Relaxed structures: amorphous SiO2/HfO2 with an oxide layer of 75% Te and 25% B

Each slab has the added oxide between SiO2 below and HfO2 above. Learned potentials melted, quenched and relaxed it. DFT then relaxed only its middle, for up to 12 steps.

A slab (B2Hf24O111Si24Te6), relaxed in r2SCAN:
167
Lattice="10.5 0 0 0 10.5 0 0 0 30" pbc="T T F"
O 0.218 3.483 5.446
O 7.656 1.917 5.519
O 2.867 2.865 5.484
O 5.545 3.432 5.451
O 0.972 0.906 5.582
O 0.403 8.743 5.639
O 8.999 10.304 5.639
O 10.279 6.094 5.756
O 8.203 4.44 5.855
Si 1.363 2.436 5.973
Si 7.058 3.302 6.067
Si 9.795 4.607 6.206
O 2.228 7.192 6.169
Si 0.024 10.211 6.161
Si 4.264 2.882 6.33
Si 7.805 0.562 6.384
Si 0.621 7.326 6.38
O 6.435 10.212 6.38
O 4.045 9.175 6.629
O 4.459 1.349 6.859
Si 3.308 7.849 7.178
Si 5.028 10.358 7.162
O 4.31 6.599 7.468
O 1.403 2.57 7.594
O 6.815 3.069 7.638
O 4.238 3.925 7.588
O 10.083 4.404 7.818
O 0.079 10.281 7.798
O 8.265 0.832 7.929
O 2.075 5.135 7.999
O 0.199 7.421 7.964
Si 3.682 5.298 8.221
Si 1.043 3.939 8.394
O 2.537 8.238 8.566
O 5.268 10.115 8.742
Si 9.358 0.05 8.85
Si 7.379 3.974 8.975
O 6.555 7.854 9.074
Si 1.102 7.957 9.193
O 6.465 5.137 9.302
O 8.845 9.126 9.52
O 3.846 5.463 9.81
Si 5.463 8.883 9.777
O 0.821 3.678 9.96
O 8.662 3.777 10.009
O 9.677 1.04 10.061
O 1.046 6.646 10.109
Si 7.642 8.293 10.226
O 0.894 9.218 10.208
O 3.366 1.413 10.411
O 4.229 8.062 10.461
O 6.553 9.328 10.933
Si 10.062 3.902 10.962
Si 4.08 6.511 11.002
O 7.952 7.107 11.305
Si 9.518 1.133 11.671
Si 1.139 6.44 11.688
O 5.414 6.194 11.815
Si 1.064 9.375 11.823
O 0.071 5.195 11.899
O 9.967 2.665 12.012
O 2.757 6.23 11.99
O 8.003 0.888 12.144
Te 3.417 1.178 12.167
O 0.044 0.047 12.311
O 2.57 9.88 12.281
O 5.284 0.76 12.431
Si 6.865 6.546 12.431
O 0.81 7.869 12.423
Si 6.733 1.077 13.145
O 7.363 5.175 13.158
O 6.552 7.71 13.532
O 6.76 2.62 13.612
O 9.15 8.62 13.99
O 4.992 4.507 14.104
Si 6.607 4.131 14.186
O 6.897 0.022 14.387
Te 3.138 4.596 14.484
Te 7.573 8.714 14.819
O 2.875 6.2 15.299
Te 2.352 9.385 15.434
O 4.048 8.636 15.54
O 7.133 4.28 15.685
O 2.879 0.585 16.034
O 3.191 3.514 15.999
O 5.61 2.091 16.427
O 8.308 1.509 16.7
O 9.477 9.932 16.657
B 9.454 0.752 16.809
O 5.217 5.848 16.953
O 1.89 8.515 17.038
O 0.15 1.445 17.109
Hf 3.772 7.16 17.088
Te 6.574 0.751 17.344
Hf 3.586 2.006 17.257
Hf 6.176 4.288 17.454
Te 10.008 7.999 17.653
B 0.546 1.826 18.326
O 2.606 6.095 18.32
O 8.242 8.31 18.354
O 4.544 8.403 18.42
O 4.71 0.778 18.486
O 4.602 3.321 18.516
O 10.079 6.223 18.461
O 1.915 1.998 18.628
O 7.001 2.001 18.782
O 7.36 5.024 18.866
O 0.086 8.877 19.304
O 10.228 2.053 19.413
O 4.826 5.522 19.987
O 6.634 10.17 19.954
Hf 2.849 5.603 20.113
Hf 5.047 2.09 20.159
Hf 8.128 8.862 20.233
Hf 4.988 9.03 20.174
Hf 8.31 2.106 20.343
O 1.22 4.219 20.297
Hf 10.156 5.532 20.274
Hf 6.585 5.503 20.602
O 6.485 7.625 20.591
Hf 1.597 2.217 20.741
O 1.159 6.783 20.73
O 6.57 3.268 20.835
Hf 1.431 8.784 20.84
O 1.436 0.253 20.882
O 3.483 3.28 20.9
O 3.416 7.682 20.888
O 4.098 0.312 20.967
O 8.884 0.255 20.985
O 9.073 3.859 20.977
O 8.949 7.071 20.996
O 5.208 1.981 22.573
O 10.459 1.982 22.575
O 5.211 5.483 22.575
O 10.461 5.483 22.576
O 5.211 8.981 22.576
O 10.46 8.982 22.575
O 2.682 1.98 22.769
O 7.932 1.979 22.769
O 2.681 5.478 22.77
O 7.933 5.479 22.77
O 2.683 8.977 22.77
O 7.932 8.979 22.77
Hf 3.795 0.229 23.058
Hf 9.046 0.229 23.057
Hf 3.796 3.728 23.058
Hf 9.047 3.728 23.058
Hf 3.797 7.229 23.06
Hf 9.046 7.23 23.059
Hf 1.21 1.977 24.159
Hf 6.459 1.977 24.159
Hf 1.21 5.477 24.161
Hf 6.461 5.477 24.16
Hf 1.21 8.976 24.16
Hf 6.46 8.977 24.159
O 5.163 0.232 24.531
O 10.414 0.231 24.532
O 5.165 3.731 24.53
O 10.414 3.731 24.533
O 5.163 7.231 24.534
O 10.413 7.233 24.535
O 2.356 0.227 24.581
O 7.605 0.227 24.581
O 2.356 3.727 24.584
O 7.606 3.727 24.583
O 2.355 7.225 24.583
O 7.605 7.227 24.582

A slab (B2Hf24O111Si24Te6), relaxed in r2SCAN:
167
Lattice="10.5 0 0 0 10.5 0 0 0 30" pbc="T T F"
O 1.528 5.65 5.412
O 10.086 7.745 5.512
O 2.357 2.89 5.614
O 7.409 8.107 5.6
O 4.692 8.739 5.553
O 2.846 0.21 5.661
O 0.362 1.265 5.688
O 3.949 4.829 6.037
O 2.122 8.178 6.032
Si 0.961 7.053 6.094
O 8.904 10.155 6.081
Si 1.901 1.433 6.176
Si 2.369 4.428 6.167
Si 8.849 8.543 6.233
O 8.444 2.309 6.313
O 6.804 4.389 6.326
Si 3.306 9.261 6.26
Si 5.981 8.136 6.364
Si 9.491 1.085 6.533
Si 5.364 5.053 6.807
O 5.612 6.641 6.847
Si 8.04 3.655 7.136
O 9.398 4.539 7.388
O 1.598 4.3 7.623
O 0.579 6.617 7.611
O 6.166 9.104 7.671
O 1.927 1.31 7.808
O 8.875 8.168 7.807
O 3.611 9.394 7.859
O 9.86 1.13 8.12
Si 0.256 5.11 8.126
O 5.057 4.369 8.238
O 7.438 3.297 8.614
Si 4.966 9.235 8.75
Si 0.757 1.27 8.925
Si 6.05 3.773 9.35
Si 9.017 8.226 9.434
O 5.133 0.049 9.675
O 0.111 5.084 9.714
O 0.477 2.596 9.753
O 4.956 7.949 9.755
O 1.418 0.19 9.95
O 8.774 6.752 10.014
O 10.482 8.613 10.044
O 5.134 2.701 10.133
O 7.97 9.188 10.263
O 6.32 4.914 10.429
O 2.52 2.766 10.867
B 1.159 2.961 10.866
Si 9.675 5.704 10.878
Si 0.499 9.854 10.96
Si 5.463 0.283 11.245
O 9.724 0.358 11.184
Si 4.042 2.723 11.343
O 7.005 0.804 11.432
Si 5.139 7.84 11.368
Si 8.246 10.255 11.481
O 8.506 4.993 11.73
Si 6.956 5.429 11.806
O 0.424 3.478 11.871
O 6.425 6.971 11.852
O 4.41 1.271 12.007
O 0.219 6.158 12.044
O 3.74 7.266 11.977
O 5.368 9.335 11.968
O 4.209 4.015 12.296
O 1.238 9.413 12.343
Te 1.286 4.885 13.026
O 8.438 9.781 13.046
O 6.48 4.728 13.193
Si 4.933 4.59 13.645
Si 3.304 7.15 13.554
O 1.83 6.634 13.928
O 10.489 1.241 14.121
O 4.388 6.063 14.123
Te 1.944 9.991 14.079
O 3.374 8.666 14.184
O 0.036 4.301 14.376
Te 8.645 0.688 14.457
O 1.988 2.633 14.46
O 4.661 3.561 14.819
Si 0.406 2.755 15.046
O 0.822 9.128 15.216
O 9.361 2.419 15.787
O 8.802 9.97 15.814
Hf 3.149 3.221 16.063
O 3.495 1.223 16.564
O 1.05 3.245 16.559
O 2.675 5.209 16.622
O 10.213 6.773 16.786
Hf 10.061 8.722 16.96
Te 7.924 3.202 17.057
Te 5.166 1.052 17.377
Hf 0.636 5.103 17.376
O 4.744 3.353 17.471
Te 3.441 6.92 17.473
O 9.254 4.189 17.948
O 5.089 9.711 17.876
O 4.956 5.853 18.064
O 1.031 9.379 18.075
O 7.971 1.724 18.256
B 5.317 4.325 18.335
O 6.787 4.29 18.391
O 1.792 6.669 18.41
O 8.732 9.01 18.494
O 4.692 1.238 19.239
O 1.147 4.437 19.221
O 3.872 7.801 19.265
O 1.227 1.328 19.422
O 8.475 6.387 19.381
O 4.758 4.262 19.663
Hf 4.911 9.538 19.891
Hf 1.115 9.927 19.933
Hf 8.228 4.52 20.083
Hf 8.427 8.084 20.16
Hf 8.208 1.291 20.3
Hf 4.923 6.286 20.326
O 6.226 7.995 20.298
Hf 1.156 6.305 20.384
O 0.125 8.026 20.387
O 9.492 2.823 20.46
Hf 1.093 2.868 20.512
Hf 4.835 2.578 20.739
O 6.891 2.808 20.655
O 6.564 0.042 20.813
O 3.058 9.985 20.768
O 9.784 10.481 20.839
O 3.028 5.778 20.942
O 10.073 5.229 20.981
O 6.608 5.382 20.98
O 2.966 2.917 21.132
O 1.27 1.375 22.519
O 4.771 1.374 22.521
O 8.273 1.376 22.52
O 1.273 6.623 22.518
O 4.772 6.624 22.516
O 8.271 6.626 22.518
O 1.276 4.098 22.714
O 4.774 4.097 22.715
O 8.273 4.099 22.714
O 1.278 9.349 22.716
O 4.774 9.347 22.716
O 8.274 9.349 22.715
Hf 3.024 5.212 23.002
Hf 6.524 5.213 23.002
Hf 10.024 5.212 23.001
Hf 3.026 10.462 23.006
Hf 6.524 10.463 23.005
Hf 10.025 10.462 23.003
Hf 1.274 2.626 24.103
Hf 4.774 2.627 24.105
Hf 8.274 2.627 24.103
Hf 1.275 7.876 24.102
Hf 4.774 7.875 24.103
Hf 8.273 7.877 24.102
O 3.022 1.334 24.475
O 6.524 1.334 24.475
O 10.024 1.33 24.475
O 3.024 3.775 24.532
O 6.524 3.774 24.529
O 10.024 3.772 24.526
O 3.026 6.583 24.472
O 6.522 6.583 24.473
O 10.023 6.58 24.473
O 3.025 9.024 24.534
O 6.524 9.024 24.531
O 10.024 9.02 24.526

A slab (B2Hf24O111Si24Te6), relaxed in r2SCAN:
167
Lattice="10.5 0 0 0 10.5 0 0 0 30" pbc="T T F"
O 2.196 9.582 5.332
O 3.457 1.497 5.471
O 4.907 9.695 5.49
O 2.229 6.995 5.617
O 3.56 4.339 5.714
O 10.252 8.343 5.847
Si 3.481 10.419 5.902
Si 1.383 8.343 6.051
O 7.583 8.795 6.102
Si 3.714 2.834 6.401
Si 2.72 5.62 6.38
O 10.402 2.577 6.612
Si 6.082 9.27 6.567
O 9.355 0.16 6.687
O 1.267 4.969 6.701
Si 9.071 9.065 6.758
O 5.261 2.635 6.921
O 6.335 0.138 7.382
Si 0.986 3.529 7.375
O 5.471 8.047 7.431
Si 9.438 1.567 7.468
O 2.467 2.821 7.498
O 3.37 10.364 7.542
O 7.912 2.169 7.62
O 3.667 6.087 7.627
Si 6.341 1.71 7.737
O 1.453 8.596 7.656
O 9.073 8.654 8.346
Si 4.519 7.212 8.439
Si 2.511 9.425 8.56
O 0.241 3.894 8.749
O 10.253 1.353 8.861
O 9.43 6.233 9.087
O 3.45 8.221 9.15
O 5.943 2.023 9.258
O 5.293 6.304 9.54
Si 9.136 7.76 9.663
O 1.805 10.382 9.653
Si 10.014 4.868 9.78
Si 0.77 1.049 10.121
O 3.267 4.432 10.229
O 7.754 8.255 10.408
O 8.853 3.98 10.468
O 1.566 2.409 10.579
Te 5.07 4.675 10.725
O 10.404 8.02 10.674
O 6.084 0.008 10.82
Si 6.068 1.64 10.827
O 0.762 5.015 10.82
Si 1.938 3.907 11.061
Si 6.739 9.126 11.347
O 7.547 1.963 11.428
O 0.022 0.558 11.494
O 4.994 2.64 11.512
O 5.431 8.217 11.619
Si 8.461 3.205 11.834
O 9.148 6.302 12.011
O 4.492 5.794 12.237
Si 10.392 7.369 12.17
O 9.708 2.681 12.719
O 2.24 4.011 12.659
O 7.631 4.278 12.729
O 1.297 6.772 12.726
Si 5.26 7.151 12.8
O 7.487 9.409 12.753
Si 10.321 1.195 13.001
Si 8.071 5.774 13.119
O 6.737 6.663 13.219
O 9.98 8.492 13.239
O 1.187 1.358 13.848
Si 8.71 9.317 13.796
O 3.004 9.792 13.804
O 9.275 0.335 13.931
Te 2.22 5.508 13.861
O 4.464 7.849 14.021
O 8.875 5.982 14.476
B 3.906 9.029 14.499
O 0.882 4.854 14.9
O 3.493 1.865 15.106
O 8.202 8.524 15.134
Te 2.203 0.459 15.27
Si 8.392 6.967 15.687
O 4.751 4.418 15.781
O 4.109 9.526 15.768
O 7.592 3.565 15.956
O 7.129 6.246 16.308
B 8.274 2.613 16.402
Te 3.599 3.144 16.637
O 9.741 7.01 16.614
O 8.968 1.748 16.997
Te 0.173 5.404 17.067
Hf 6.239 4.66 17.246
O 1.857 6.214 17.172
Te 5.647 9.234 17.179
O 2.096 1.484 17.318
O 5.237 2.447 17.316
O 5.017 7.499 17.275
O 4.642 10.312 18.422
O 4.544 5.005 18.593
O 7.146 3.224 18.818
O 0.596 8.531 18.82
O 6.721 8.544 18.836
O 0.138 3.209 18.937
O 7.046 5.729 18.867
O 0.025 5.84 18.936
Hf 8.911 2.021 19.145
Hf 1.822 7.059 19.118
Hf 5.537 1.713 19.327
Hf 1.676 1.787 19.274
O 3.609 2.548 19.333
Hf 5.456 6.89 19.318
O 3.625 7.885 19.286
O 7.421 0.674 19.414
O 10.316 0.702 19.597
O 2.17 0.154 20.321
O 2.093 5.455 20.396
Hf 3.787 4.262 20.498
Hf 0.282 9.453 20.487
Hf 3.749 9.471 20.548
Hf 0.151 4.5 20.577
Hf 7.239 4.541 20.581
Hf 7.078 9.535 20.553
O 5.306 0.275 20.804
O 8.866 2.916 20.947
O 8.935 5.448 20.945
O 5.393 5.553 20.92
O 8.91 8.755 20.932
O 1.789 3.002 21.02
O 5.551 2.989 20.953
O 5.503 8.204 21.024
O 1.867 8.189 21.056
O 0.175 4.154 22.68
O 3.674 4.153 22.681
O 7.176 4.155 22.68
O 0.174 9.402 22.662
O 3.671 9.401 22.661
O 7.173 9.402 22.664
O 0.176 1.631 22.871
O 3.679 1.629 22.87
O 7.178 1.631 22.872
O 0.175 6.876 22.863
O 3.676 6.877 22.864
O 7.175 6.876 22.863
Hf 1.925 7.993 23.146
Hf 5.426 7.993 23.146
Hf 8.926 7.992 23.146
Hf 1.928 2.745 23.166
Hf 5.427 2.745 23.167
Hf 8.926 2.747 23.166
Hf 0.176 0.156 24.249
Hf 3.677 0.155 24.249
Hf 7.177 0.156 24.251
Hf 0.175 5.412 24.259
Hf 3.675 5.413 24.26
Hf 7.175 5.413 24.261
O 1.923 4.121 24.635
O 5.425 4.121 24.635
O 8.924 4.121 24.635
O 1.927 9.368 24.615
O 5.424 9.367 24.613
O 8.928 9.365 24.614
O 1.927 1.306 24.686
O 5.429 1.305 24.689
O 8.927 1.305 24.688
O 1.924 6.562 24.68
O 5.425 6.563 24.682
O 8.925 6.562 24.681

A slab (B2Hf24O111Si24Te6), relaxed in r2SCAN:
167
Lattice="10.5 0 0 0 10.5 0 0 0 30" pbc="T T F"
O 2.8 1.732 5.321
O 3.78 4.45 5.414
O 2.109 9.531 5.553
O 5.702 6.305 5.669
O 2.849 6.98 5.746
Si 3.501 2.99 6.103
Si 4.111 5.93 6.065
O 8.087 7.658 6.139
Si 2.239 0.499 6.252
Si 1.842 8.138 6.395
O 8.111 5.045 6.542
Si 7.133 6.383 6.541
O 0.204 7.961 6.451
O 4.866 2.257 6.593
O 0.777 1.049 6.678
O 9.102 10.183 6.657
Si 9.228 8.556 6.909
O 8.94 2.442 6.966
Si 9.775 1.052 7.266
O 2.535 3.349 7.368
O 3.264 0.193 7.533
Si 8.142 3.76 7.567
O 4.159 5.885 7.689
O 6.579 3.515 7.845
O 2.259 8.384 7.964
Si 5.511 2.351 8.068
O 6.653 6.576 8.083
O 4.837 8.443 8.097
Si 3.508 9.333 8.427
Si 5.133 6.892 8.532
O 8.918 8.432 8.499
O 6.283 1.079 8.713
O 9.939 0.973 8.886
Si 2.794 3.078 8.937
O 4.367 2.756 9.136
O 8.663 4.085 9.078
O 1.904 1.786 9.368
O 2.291 4.372 9.848
O 1.009 9.624 9.75
Si 0.752 0.749 9.855
O 3.667 9.777 9.941
Si 8.449 8.628 10.034
O 4.908 6.685 10.108
Si 6.889 0.851 10.205
O 7.962 10.158 10.237
O 1.625 7 10.548
Si 8.385 3.578 10.583
O 7.18 7.782 10.565
O 7.559 2.22 10.655
O 9.718 8.185 10.945
Si 0.83 8.407 10.857
Si 1.977 5.463 11.045
O 5.66 0.562 11.199
O 9.798 3.324 11.332
Si 5.782 7.411 11.279
Si 4.406 10.074 11.348
O 7.605 4.732 11.415
O 0.733 0.95 11.469
O 4.968 8.658 11.889
O 0.72 5.081 12
O 3.211 5.406 12.119
O 3.292 0.297 12.243
B 10.283 4.138 12.339
O 1.366 9.025 12.264
Si 1.688 0.111 12.512
O 6.014 6.433 12.522
O 5.499 3.774 12.74
Si 6.612 4.935 12.68
Te 3.585 3.849 13.339
O 9.799 4.002 13.625
O 1.445 0.695 13.954
O 7.406 4.977 14.091
O 4.088 5.053 14.674
O 2.161 3.138 14.831
Te 9.116 5.481 14.794
O 5.726 9.434 14.858
O 7.783 7.527 15.106
Si 2.162 1.541 15.181
Te 5.888 7.582 15.28
O 3.734 1.144 15.371
O 10.374 8.792 15.762
O 8.852 4.472 16.29
O 1.34 0.959 16.434
O 3.092 9.073 16.401
Hf 4.678 10.233 16.41
Te 7.35 2.817 16.572
Te 8.737 9.124 16.592
Te 3.896 4.731 16.764
O 5.549 5.712 16.919
O 6.061 1.3 16.984
O 2.69 6.118 16.992
O 8.776 1.784 17.095
O 5.934 8.243 17.089
Hf 1.335 9.551 17.055
O 8.616 7.582 17.617
O 9.88 9.977 18.067
O 6.853 3.231 18.365
O 0.919 7.861 18.485
O 4.622 10.254 18.535
Hf 6.021 6.85 18.738
O 3.985 4.97 18.807
O 1.889 10.408 18.847
O 0.662 5.244 18.944
Hf 5.668 1.47 19.038
O 3.696 2.125 19.05
O 7.715 5.726 18.989
Hf 9.389 1.236 19.051
O 0.788 2.134 19.116
Hf 2.418 6.547 19.124
Hf 9.608 6.601 19.123
O 4.203 7.569 19.204
O 7.48 0.254 19.283
Si 2.245 1.468 19.649
O 6.601 8.507 19.832
B 6.768 9.825 20.036
O 9.082 2.954 20.081
Hf 0.595 9.215 20.327
Hf 3.961 9.292 20.29
Hf 0.483 3.884 20.408
Hf 7.471 4.251 20.354
O 5.831 2.863 20.544
Hf 4.017 3.881 20.484
O 9.645 7.95 20.472
O 2.312 8.156 20.634
O 9.836 0.299 20.741
O 5.807 5.499 20.717
O 5.758 0.041 20.767
O 2.264 2.825 20.792
O 9.392 5.306 20.842
O 2.438 5.382 20.826
O 2.634 0.367 20.891
O 0.654 4.27 22.486
O 4.155 4.269 22.482
O 7.655 4.268 22.484
O 0.654 9.52 22.482
O 4.155 9.518 22.483
O 7.654 9.518 22.484
O 0.655 1.546 22.68
O 4.155 1.545 22.679
O 7.655 1.546 22.68
O 0.656 6.798 22.677
O 4.155 6.796 22.68
O 7.656 6.795 22.68
Hf 2.404 0.433 22.965
Hf 5.905 0.433 22.967
Hf 9.404 0.434 22.967
Hf 2.404 5.683 22.968
Hf 5.905 5.683 22.968
Hf 9.406 5.683 22.968
Hf 0.655 3.019 24.068
Hf 4.155 3.019 24.066
Hf 7.655 3.02 24.068
Hf 0.655 8.268 24.066
Hf 4.155 8.269 24.067
Hf 7.657 8.268 24.067
O 2.408 4.313 24.44
O 5.901 4.314 24.441
O 9.402 4.315 24.442
O 2.403 9.564 24.438
O 5.904 9.563 24.441
O 9.404 9.563 24.44
O 2.404 1.872 24.491
O 5.905 1.873 24.492
O 9.405 1.875 24.492
O 2.404 7.123 24.492
O 5.906 7.123 24.492
O 9.408 7.122 24.492

A slab (B2Hf24O111Si24Te6), relaxed in r2SCAN:
167
Lattice="10.5 0 0 0 10.5 0 0 0 30" pbc="T T F"
O 2.996 5.014 5.168
O 5.246 6.572 5.509
O 5.366 3.873 5.569
Si 4.455 5.193 5.871
O 0.257 4.085 6.133
O 7.318 8.254 6.104
Si 1.819 4.564 6.236
O 7.016 1.911 6.308
O 10.146 8.079 6.457
Si 5.887 7.631 6.594
O 3.101 0.407 6.689
Si 5.922 2.995 6.829
O 2.465 3.141 6.757
O 4.772 8.794 6.846
O 1.563 6.036 6.899
Si 8.675 8.676 6.941
O 8.685 10.321 6.99
Si 8.118 1.306 7.342
Si 0.922 7.451 7.338
O 2.119 8.527 7.275
Si 3.167 1.871 7.437
Si 3.418 9.474 7.422
O 9.255 2.443 7.453
O 4.248 5.209 7.529
O 4.739 2.2 7.585
Si 10.026 3.853 7.586
O 6.521 4.073 7.92
O 9.201 5.213 7.986
O 6.17 6.789 7.967
Si 5.619 5.339 8.439
O 8.483 7.932 8.367
O 0.644 3.569 8.74
O 7.323 1.287 8.756
O 0.328 7.123 8.832
O 2.486 1.594 8.893
Si 9.276 6.598 8.885
O 3.622 9.763 9.025
Si 2.774 0.328 9.937
O 5.527 5.515 10.017
O 7.652 3.639 10.13
O 3.001 3.72 10.123
Si 7.781 1.994 10.156
Si 1.378 3.797 10.15
O 8.82 6.13 10.348
O 9.379 1.816 10.361
O 1.365 10.125 10.468
O 1.044 5.26 10.794
Si 8.298 4.803 11.101
B 5.953 4.885 11.149
O 3.691 0.643 11.235
O 1.02 2.695 11.31
O 1.833 7.718 11.372
O 7.134 1.424 11.537
O 5.254 3.796 11.558
Si 3.657 4.016 11.553
Si 9.977 2.513 11.714
Si 1.196 9.159 11.782
O 6.995 5.315 11.918
O 3.357 5.593 11.88
Si 1.838 6.195 11.869
O 9.402 4.034 11.964
O 10.213 8.888 12.391
Te 4.062 9.8 12.744
O 9.434 1.653 12.95
O 3.267 3.163 12.893
Si 7.857 1.132 13.001
O 2.134 9.806 12.954
O 8.013 10.031 13.162
O 1.256 6.13 13.388
Si 9.259 9.145 13.703
O 4.735 0.59 13.842
O 7.07 1.798 14.22
Te 4.536 3.743 14.238
O 3.877 8.608 14.537
O 8.557 7.924 14.551
O 0.886 3.898 14.723
O 3.325 5.138 14.695
Si 1.674 5.349 14.758
O 10.203 9.841 14.815
O 4.167 2.488 15.493
O 2.112 0.073 15.645
Hf 5.856 1.036 15.678
O 10.348 1.667 15.765
Si 0.501 0.194 15.927
O 7.143 9.936 16.004
O 1.413 5.952 16.22
Te 3.244 9.111 16.21
Te 0.043 3.434 16.407
Te 8.123 8.414 16.456
O 6.833 7.085 16.731
O 4.6 10.252 16.782
O 6.288 2.402 17.022
O 1.495 3.087 17.436
O 0.262 10.107 17.396
Te 3.181 4.762 17.458
O 4.332 6.265 17.653
Hf 6.034 6.779 18.641
O 7.173 8.604 18.833
Hf 6.043 2.846 18.907
O 4.155 3.912 18.931
O 6.746 4.822 18.874
O 2.092 5.285 18.93
O 7.263 1.023 19.041
O 9.656 5.035 19.095
O 1.759 8.135 19.145
O 9.754 8.125 19.199
O 4.673 1.239 19.25
O 4.671 8.34 19.251
Hf 0.475 9.78 19.336
O 10.344 1.398 19.546
Hf 0.484 6.484 19.611
Hf 5.848 10.044 19.558
B 0.397 2.394 20.339
O 2.089 10.216 20.442
O 1.729 2.677 20.463
Hf 8.244 4.889 20.455
O 7.151 6.641 20.499
Hf 8.439 1.236 20.645
O 7.37 3.006 20.578
Hf 3.18 8.181 20.61
Hf 3.316 1.317 20.721
Hf 3.223 4.797 20.699
Hf 8.329 8.276 20.657
O 4.412 6.371 20.984
O 9.906 2.984 21.127
O 1.878 6.44 21.086
O 9.74 9.949 21.055
O 7.196 10.005 21.055
O 4.344 3.066 21.23
O 9.634 6.521 21.189
O 4.476 10.011 21.177
O 3.281 1.26 22.801
O 8.532 1.26 22.79
O 3.282 4.739 22.799
O 8.533 4.737 22.791
O 3.294 8.248 22.796
O 8.545 8.249 22.786
O 0.562 1.251 22.996
O 5.81 1.25 22.995
O 0.562 4.744 22.997
O 5.811 4.744 22.995
O 0.573 8.247 22.987
O 5.821 8.248 22.983
Hf 4.694 2.998 23.287
Hf 9.945 2.996 23.28
Hf 4.706 6.497 23.277
Hf 9.958 6.495 23.273
Hf 4.705 9.998 23.279
Hf 9.958 9.997 23.271
Hf 2.036 1.248 24.387
Hf 7.289 1.249 24.379
Hf 2.037 4.744 24.386
Hf 7.289 4.744 24.379
Hf 2.043 8.246 24.38
Hf 7.295 8.247 24.371
O 8.59 6.496 24.742
O 8.591 10 24.74
O 0.888 2.996 24.809
O 3.332 2.999 24.768
O 6.14 2.998 24.808
O 8.582 2.998 24.759
O 0.899 6.5 24.804
O 3.34 6.496 24.75
O 6.15 6.502 24.8
O 0.898 9.994 24.803
O 3.339 9.999 24.751
O 6.151 9.995 24.801
